Relaxed surfaces of TaIr3 (Pm-3m)

Miller indices refer to the conventional cell with roughly a = 3.9 Å. A slab's termination, or an adsorbate's site, needn't be the most stable one. Unless it was free, the lattice is the bulk crystal's, which may come from another functional.

A (111) slab (12 Ir and 4 Ta atoms), relaxed in RPBE:
16
Lattice="5.5709 0 0 2.7855 4.8245 0 0 0 21.7229" pbc="T T F"
Ir 4.2 2.425 7.501
Ir 6.942 2.425 7.501
Ir 5.571 4.799 7.501
Ta 0 0 7.558
Ta 5.571 3.216 9.62
Ir 1.386 0.8 9.736
Ir 4.185 0.8 9.736
Ir 2.785 3.224 9.736
Ir 5.571 1.6 11.987
Ir 4.171 4.024 11.987
Ir 6.97 4.024 11.987
Ta 2.785 1.608 12.103
Ta 0 0 14.165
Ir 2.785 0.025 14.222
Ir 1.414 2.4 14.222
Ir 4.156 2.4 14.222

A (111) slab with N added as an adsorbate (36 Ir, 1 N and 12 Ta atoms), relaxed in RPBE with the first 24 atoms held:
49
Lattice="8.3564 4.8245 0 0 9.6491 0 0 0 21.7229" pbc="T T F"
Ta 0 0 6.308
Ir 1.371 2.425 6.251
Ir 4.2 2.425 6.251
Ir 0 4.799 6.251
Ta 2.785 4.825 6.308
Ir 5.571 4.799 6.251
Ir 1.414 7.249 6.251
Ir 4.156 7.249 6.251
Ir 6.985 7.249 6.251
Ir 2.785 9.624 6.251
Ta 5.571 9.649 6.308
Ir 6.942 12.074 6.251
Ta 0 3.216 8.37
Ta 5.571 3.216 8.37
Ta 2.785 8.041 8.37
Ir 1.386 0.8 8.486
Ir 2.785 3.224 8.486
Ir 1.4 5.625 8.486
Ir 4.171 5.625 8.486
Ir 6.97 5.625 8.486
Ir 0 8.049 8.486
Ir 5.571 8.049 8.486
Ir 4.185 10.449 8.486
Ir 6.957 10.449 8.486
Ir 0 1.614 10.719
Ir 4.175 4.031 10.73
Ir 6.964 4.026 10.73
Ir 2.785 6.423 10.73
Ir 1.393 8.851 10.73
Ir 4.181 8.856 10.73
Ir 5.571 11.247 10.73
Ir 1.4 4.007 10.761
Ta 0 6.445 10.845
Ta 5.578 6.424 10.85
Ir 6.956 8.831 10.761
Ta 2.778 11.249 10.85
Ir 4.144 2.418 12.946
Ta 2.778 4.858 12.914
Ir 4.212 7.243 12.946
Ta 5.579 9.683 12.914
Ir 1.433 2.464 13.036
Ir 5.516 4.831 12.956
Ir 0 4.903 12.964
Ir 1.38 7.223 12.975
Ir 6.924 7.288 13.036
Ta 0 9.547 12.968
Ir 2.841 9.656 12.956
Ir 6.977 12.047 12.975
N 0 1.569 14.077

A (111) slab with N added as an adsorbate (36 Ir, 1 N and 12 Ta atoms), relaxed in RPBE with the first 24 atoms held:
49
Lattice="8.3564 4.8245 0 0 9.6491 0 0 0 21.7229" pbc="T T F"
Ta 0 0 6.308
Ir 1.371 2.425 6.251
Ir 4.2 2.425 6.251
Ir 0 4.799 6.251
Ta 2.785 4.825 6.308
Ir 5.571 4.799 6.251
Ir 1.414 7.249 6.251
Ir 4.156 7.249 6.251
Ir 6.985 7.249 6.251
Ir 2.785 9.624 6.251
Ta 5.571 9.649 6.308
Ir 6.942 12.074 6.251
Ta 0 3.216 8.37
Ta 5.571 3.216 8.37
Ta 2.785 8.041 8.37
Ir 1.386 0.8 8.486
Ir 2.785 3.224 8.486
Ir 1.4 5.625 8.486
Ir 4.171 5.625 8.486
Ir 6.97 5.625 8.486
Ir 0 8.049 8.486
Ir 5.571 8.049 8.486
Ir 4.185 10.449 8.486
Ir 6.957 10.449 8.486
Ir 1.405 4.019 10.738
Ir 4.181 4.029 10.737
Ir 2.79 6.422 10.731
Ir 1.398 8.842 10.714
Ir 4.189 8.847 10.731
Ir 6.958 8.838 10.737
Ir 5.578 11.248 10.738
Ir 0.002 1.595 10.755
Ta 0.002 6.434 10.838
Ta 5.561 6.439 10.84
Ta 2.785 11.255 10.838
Ir 6.976 13.675 10.755
Ta 2.781 4.809 12.907
Ta 5.582 9.661 12.907
Ir 1.461 2.407 12.961
Ir 4.164 2.412 12.961
Ir 5.546 4.806 13.032
Ir 1.384 7.194 12.971
Ir 4.146 7.255 12.951
Ir 6.968 7.268 13.032
Ta 0.082 9.602 13.018
Ir 2.818 9.678 12.971
Ir 8.35 9.661 12.961
Ir 7.002 12.005 12.961
N 6.957 5.633 14.138

A (111) slab with N added as an adsorbate (36 Ir, 1 N and 12 Ta atoms), relaxed in RPBE with the first 24 atoms held:
49
Lattice="8.3564 4.8245 0 0 9.6491 0 0 0 21.7229" pbc="T T F"
Ta 0 0 6.308
Ir 1.371 2.425 6.251
Ir 4.2 2.425 6.251
Ir 0 4.799 6.251
Ta 2.785 4.825 6.308
Ir 5.571 4.799 6.251
Ir 1.414 7.249 6.251
Ir 4.156 7.249 6.251
Ir 6.985 7.249 6.251
Ir 2.785 9.624 6.251
Ta 5.571 9.649 6.308
Ir 6.942 12.074 6.251
Ta 0 3.216 8.37
Ta 5.571 3.216 8.37
Ta 2.785 8.041 8.37
Ir 1.386 0.8 8.486
Ir 2.785 3.224 8.486
Ir 1.4 5.625 8.486
Ir 4.171 5.625 8.486
Ir 6.97 5.625 8.486
Ir 0 8.049 8.486
Ir 5.571 8.049 8.486
Ir 4.185 10.449 8.486
Ir 6.957 10.449 8.486
Ir 0.014 1.598 10.741
Ir 1.409 4.013 10.741
Ir 4.162 4.013 10.741
Ir 6.968 4.023 10.743
Ir 2.785 6.428 10.743
Ir 6.959 8.847 10.743
Ir 1.391 8.862 10.741
Ir 4.18 8.862 10.741
Ir 5.557 11.247 10.741
Ta 2.785 1.608 10.779
Ta 0 6.433 10.851
Ta 5.571 6.433 10.851
Ta 8.263 4.771 12.898
Ta 2.785 4.932 12.898
Ta 5.664 9.595 12.898
Ir 1.353 2.435 13.011
Ir 4.218 2.435 13.011
Ir 0.019 4.854 12.983
Ir 5.552 4.854 12.983
Ir 1.357 7.238 12.983
Ir 4.214 7.238 12.983
Ir 6.947 7.205 12.983
Ir 2.785 9.603 13.011
Ir 6.98 12.03 12.983
N 2.786 1.608 14.032

A (111) slab with O added as an adsorbate (36 Ir, 1 O and 12 Ta atoms), relaxed in RPBE with the first 24 atoms held:
49
Lattice="8.3564 4.8245 0 0 9.6491 0 0 0 21.7229" pbc="T T F"
Ta 0 0 6.308
Ir 1.371 2.425 6.251
Ir 4.2 2.425 6.251
Ir 0 4.799 6.251
Ta 2.785 4.825 6.308
Ir 5.571 4.799 6.251
Ir 1.414 7.249 6.251
Ir 4.156 7.249 6.251
Ir 6.985 7.249 6.251
Ir 2.785 9.624 6.251
Ta 5.571 9.649 6.308
Ir 6.942 12.074 6.251
Ta 0 3.216 8.37
Ta 5.571 3.216 8.37
Ta 2.785 8.041 8.37
Ir 1.386 0.8 8.486
Ir 2.785 3.224 8.486
Ir 1.4 5.625 8.486
Ir 4.171 5.625 8.486
Ir 6.97 5.625 8.486
Ir 0 8.049 8.486
Ir 5.571 8.049 8.486
Ir 4.185 10.449 8.486
Ir 6.957 10.449 8.486
Ir 0.001 1.593 10.743
Ir 1.4 4.023 10.736
Ir 2.782 6.426 10.734
Ir 1.401 8.84 10.705
Ir 4.183 8.851 10.734
Ir 5.572 11.249 10.736
Ir 6.977 13.676 10.743
Ta 2.778 1.608 10.839
Ir 4.186 4.042 10.754
Ta 5.559 6.439 10.85
Ir 6.949 8.828 10.754
Ta 8.352 11.264 10.839
Ta 2.793 4.828 12.911
Ta 5.571 9.64 12.911
Ta 0 0 13.033
Ir 1.44 2.424 12.954
Ir 0.006 4.846 12.957
Ir 5.531 4.84 12.994
Ir 1.362 7.225 12.964
Ir 4.148 7.254 12.962
Ir 6.93 7.264 12.994
Ir 2.78 9.681 12.964
Ir 4.162 12.046 12.957
Ir 6.977 12.014 12.954
O 7.089 5.556 14.35

A (111) slab with O added as an adsorbate (36 Ir, 1 O and 12 Ta atoms), relaxed in RPBE with the first 24 atoms held:
49
Lattice="8.3564 4.8245 0 0 9.6491 0 0 0 21.7229" pbc="T T F"
Ta 0 0 6.308
Ir 1.371 2.425 6.251
Ir 4.2 2.425 6.251
Ir 0 4.799 6.251
Ta 2.785 4.825 6.308
Ir 5.571 4.799 6.251
Ir 1.414 7.249 6.251
Ir 4.156 7.249 6.251
Ir 6.985 7.249 6.251
Ir 2.785 9.624 6.251
Ta 5.571 9.649 6.308
Ir 6.942 12.074 6.251
Ta 0 3.216 8.37
Ta 5.571 3.216 8.37
Ta 2.785 8.041 8.37
Ir 1.386 0.8 8.486
Ir 2.785 3.224 8.486
Ir 1.4 5.625 8.486
Ir 4.171 5.625 8.486
Ir 6.97 5.625 8.486
Ir 0 8.049 8.486
Ir 5.571 8.049 8.486
Ir 4.185 10.449 8.486
Ir 6.957 10.449 8.486
Ir 0 1.611 10.72
Ir 4.178 4.029 10.732
Ir 6.967 4.027 10.731
Ir 2.781 6.421 10.731
Ir 1.389 8.851 10.731
Ir 4.178 8.853 10.732
Ir 5.575 11.246 10.731
Ta 2.776 1.608 10.848
Ir 1.405 4.007 10.762
Ta 0 6.444 10.843
Ta 5.58 6.432 10.848
Ir 6.952 8.831 10.762
Ir 4.147 2.416 12.948
Ta 2.773 4.833 12.914
Ir 4.209 7.24 12.948
Ta 5.583 9.658 12.914
Ir 1.425 2.455 13.018
Ir 5.517 4.842 12.952
Ir 0 4.898 12.964
Ir 1.375 7.233 12.973
Ir 6.931 7.28 13.018
Ta 0 9.573 12.971
Ir 2.84 9.666 12.952
Ir 6.981 12.058 12.973
O 0 1.433 14.247

A (111) slab with O added as an adsorbate (36 Ir, 1 O and 12 Ta atoms), relaxed in RPBE with the first 24 atoms held:
49
Lattice="8.3564 4.8245 0 0 9.6491 0 0 0 21.7229" pbc="T T F"
Ta 0 0 6.308
Ir 1.371 2.425 6.251
Ir 4.2 2.425 6.251
Ir 0 4.799 6.251
Ta 2.785 4.825 6.308
Ir 5.571 4.799 6.251
Ir 1.414 7.249 6.251
Ir 4.156 7.249 6.251
Ir 6.985 7.249 6.251
Ir 2.785 9.624 6.251
Ta 5.571 9.649 6.308
Ir 6.942 12.074 6.251
Ta 0 3.216 8.37
Ta 5.571 3.216 8.37
Ta 2.785 8.041 8.37
Ir 1.386 0.8 8.486
Ir 2.785 3.224 8.486
Ir 1.4 5.625 8.486
Ir 4.171 5.625 8.486
Ir 6.97 5.625 8.486
Ir 0 8.049 8.486
Ir 5.571 8.049 8.486
Ir 4.185 10.449 8.486
Ir 6.957 10.449 8.486
Ir 0 1.6 10.714
Ir 1.403 4.02 10.742
Ir 4.173 4.03 10.742
Ir 6.971 4.025 10.714
Ir 2.78 6.424 10.742
Ir 1.386 8.849 10.714
Ir 6.953 8.845 10.742
Ir 4.183 8.854 10.742
Ir 5.576 11.248 10.742
Ta 2.774 1.602 10.832
Ta 0 6.446 10.832
Ta 5.582 6.426 10.832
Ir 1.416 2.425 12.945
Ta 2.785 4.825 12.916
Ir 5.548 4.839 12.945
Ir 1.392 7.21 12.945
Ir 6.94 7.249 12.945
Ta 5.571 9.649 12.916
Ir 2.808 9.663 12.945
Ir 6.965 12.035 12.945
Ir 4.158 2.4 12.954
Ir 0 4.848 12.954
Ir 4.199 7.225 12.954
Ta 0 0 13.326
O 0 0 15.084
